Relaxed surfaces of CoNi2 (Immm)

Miller indices refer to the conventional cell with roughly a = 2.4 Å, b = 3.5 Å, c = 7.4 Å. A slab's termination, or an adsorbate's site, needn't be the most stable one. Unless it was free, the lattice is the bulk crystal's, which may come from another functional.

A (013) slab (6 Co and 12 Ni atoms, net moment 20.1 μB), relaxed in r2SCAN:
18
Lattice="2.4443 0 0 1.2222 6.4404 0 0 0 24.0906" pbc="T T F"
Ni 2.444 1.512 7.034
Ni 1.222 3.628 7.026
Co 2.444 5.789 7.08
Ni 2.444 0.105 9.028
Co 1.222 2.24 9.017
Ni 2.444 4.378 9.021
Ni 1.222 0.846 11.047
Ni 2.444 2.996 11.036
Co 1.222 5.139 11.034
Ni 2.444 5.88 13.044
Co 2.444 1.586 13.057
Ni 1.222 3.73 13.054
Ni 2.444 0.18 15.062
Ni 1.222 2.348 15.07
Co 2.444 4.486 15.074
Co 1.222 0.937 17.01
Ni 2.444 3.098 17.064
Ni 1.222 5.214 17.057

A (110) slab (6 Co and 12 Ni atoms, net moment 20.1 μB), relaxed in r2SCAN:
18
Lattice="4.2568 0 0 -2.0954 3.7053 0 0 0 24.0633" pbc="T T F"
Ni 2.144 1.235 7.04
Ni 0.02 2.474 7.04
Co 2.16 3.703 7.069
Co 0.702 1.204 9.011
Ni 2.835 2.441 9.016
Ni 0.729 3.669 9.016
Ni 3.523 1.166 11.027
Co 1.401 2.403 11.027
Ni -0.72 3.641 11.027
Ni 2.081 1.144 13.036
Ni -0.028 2.375 13.036
Co 2.107 3.613 13.036
Ni 2.779 2.346 15.047
Ni 0.674 3.574 15.047
Co 0.645 1.106 15.052
Ni 3.461 1.075 17.023
Co 1.349 2.312 16.995
Ni -0.768 3.542 17.023

A (015) slab (8 Co and 16 Ni atoms, net moment 26.8 μB), relaxed in r2SCAN:
24
Lattice="2.4443 0 0 1.2222 9.549 0 0 0 24.4176" pbc="T T F"
Ni 1.222 8.58 7.098
Co 2.444 6.519 7.539
Ni 1.222 4.402 7.933
Ni 2.444 2.319 8.364
Co 1.222 0.236 8.788
Ni 1.222 7.681 9.284
Ni 2.444 5.544 9.734
Co 1.222 3.452 10.158
Ni 2.444 1.369 10.614
Ni 2.444 8.823 11.084
Co 1.222 6.715 11.532
Ni 2.444 4.616 11.985
Ni 1.222 2.523 12.432
Co 2.444 0.424 12.886
Ni 2.444 7.865 13.333
Ni 1.222 5.77 13.804
Co 2.444 3.687 14.26
Ni 1.222 1.595 14.683
Ni 1.222 9.007 15.134
Co 2.444 6.903 15.629
Ni 1.222 4.82 16.054
Ni 2.444 2.737 16.485
Co 1.222 0.62 16.879
Ni 1.222 8.108 17.319

A (001) slab (4 Co and 8 Ni atoms, net moment 13.2 μB), relaxed in r2SCAN:
12
Lattice="2.4443 0 0 0 3.5251 0 0 0 27.4924" pbc="T T F"
Ni 0 0 7.092
Co 1.222 1.763 8.213
Ni 0 0 9.463
Ni 1.222 1.763 10.689
Co 0 0 11.903
Ni 1.222 1.763 13.128
Ni 0 0 14.364
Co 1.222 1.763 15.59
Ni 0 0 16.804
Ni 1.222 1.763 18.029
Co 0 0 19.28
Ni 1.222 1.763 20.4

A (110) slab (5 Co and 10 Ni atoms, net moment 15.7 μB), relaxed in RPBE:
15
Lattice="4.3449 0 0 -2.1571 3.7716 0 0 0 22.2154" pbc="T T F"
Ni 2.176 1.256 7.03
Ni 0.01 2.512 7.03
Co 0.001 0.001 7.07
Co 0.72 1.242 9.039
Ni 2.892 2.501 9.06
Ni 0.735 3.752 9.06
Ni 3.615 1.221 11.108
Co 1.44 2.483 11.108
Ni -0.735 3.744 11.108
Ni 2.145 1.213 13.156
Ni -0.012 2.464 13.156
Co 2.16 3.723 13.176
Co 0.692 1.192 15.146
Ni 2.87 2.453 15.185
Ni 0.705 3.71 15.185

A (110) slab with O added as an adsorbate (15 Co, 30 Ni and 1 O atoms, net moment 47.5 μB), relaxed in RPBE with the first 27 atoms held:
46
Lattice="-6.502 3.7716 0 -0.0308 -7.5433 0 0 0 22.2154" pbc="T T F"
Ni -0.021 -5.031 5.78
Co -6.532 -3.77 5.82
Co -2.187 -3.77 5.82
Ni -4.357 -2.516 5.78
Ni -0.012 -2.516 5.78
Ni -2.178 -1.26 5.78
Co -4.344 0.001 5.82
Ni -2.169 1.256 5.78
Ni -4.335 2.512 5.78
Ni -1.484 -5.042 7.81
Ni -3.64 -3.791 7.81
Co -5.812 -2.53 7.789
Co -1.467 -2.53 7.789
Ni -3.641 -1.271 7.81
Ni -5.797 -0.02 7.81
Ni -1.452 -0.02 7.81
Co -3.624 1.242 7.789
Ni -5.798 2.501 7.81
Ni -0.76 -6.323 9.858
Co -2.936 -5.061 9.858
Ni -5.111 -3.799 9.858
Ni -0.766 -3.799 9.858
Ni -2.917 -2.551 9.858
Co -5.093 -1.289 9.858
Co -0.748 -1.289 9.858
Ni -2.923 -0.027 9.858
Ni -5.074 1.221 9.858
Ni -0.039 -5.085 11.892
Co -2.223 -3.824 11.909
Ni -0.039 -2.552 11.889
Ni -4.374 -2.545 11.917
Ni -2.198 -1.301 11.912
Co -4.364 -0.043 11.92
Co -0.035 -0.046 11.929
Ni -2.204 1.205 11.913
Ni -4.355 2.464 11.898
Ni -1.481 -5.068 13.91
Ni -3.668 -3.846 13.909
Co -5.836 -2.592 13.873
Co -1.471 -2.628 13.864
Ni -5.854 -0.065 13.899
Ni -5.813 2.447 13.908
Ni -3.671 -1.353 14.035
Co -3.667 1.214 13.981
Ni -1.44 -0.073 14.052
O -2.962 -0.021 15.143

A (110) slab with O added as an adsorbate (15 Co, 30 Ni and 1 O atoms, net moment 47.8 μB), relaxed in RPBE with the first 27 atoms held:
46
Lattice="-6.502 3.7716 0 -0.0308 -7.5433 0 0 0 22.2154" pbc="T T F"
Ni -0.021 -5.031 5.78
Co -6.532 -3.77 5.82
Co -2.187 -3.77 5.82
Ni -4.357 -2.516 5.78
Ni -0.012 -2.516 5.78
Ni -2.178 -1.26 5.78
Co -4.344 0.001 5.82
Ni -2.169 1.256 5.78
Ni -4.335 2.512 5.78
Ni -1.484 -5.042 7.81
Ni -3.64 -3.791 7.81
Co -5.812 -2.53 7.789
Co -1.467 -2.53 7.789
Ni -3.641 -1.271 7.81
Ni -5.797 -0.02 7.81
Ni -1.452 -0.02 7.81
Co -3.624 1.242 7.789
Ni -5.798 2.501 7.81
Ni -0.76 -6.323 9.858
Co -2.936 -5.061 9.858
Ni -5.111 -3.799 9.858
Ni -0.766 -3.799 9.858
Ni -2.917 -2.551 9.858
Co -5.093 -1.289 9.858
Co -0.748 -1.289 9.858
Ni -2.923 -0.027 9.858
Ni -5.074 1.221 9.858
Ni -0.04 -5.087 11.91
Co -2.232 -3.813 11.931
Ni -4.389 -2.556 11.889
Ni -0.042 -2.555 11.884
Ni -2.214 -1.301 11.913
Co -4.37 -0.062 11.926
Co -0.017 -0.034 11.928
Ni -2.198 1.216 11.891
Ni -4.346 2.476 11.913
Ni -1.52 -5.085 13.916
Co -1.452 -2.575 13.865
Ni -5.846 -0.032 13.906
Ni -1.485 -0.048 13.918
Co -3.647 1.187 13.873
Ni -5.84 2.426 13.902
Ni -3.668 -3.867 14.032
Co -5.905 -2.562 13.985
Ni -3.629 -1.293 14.035
O -4.459 -2.57 15.129
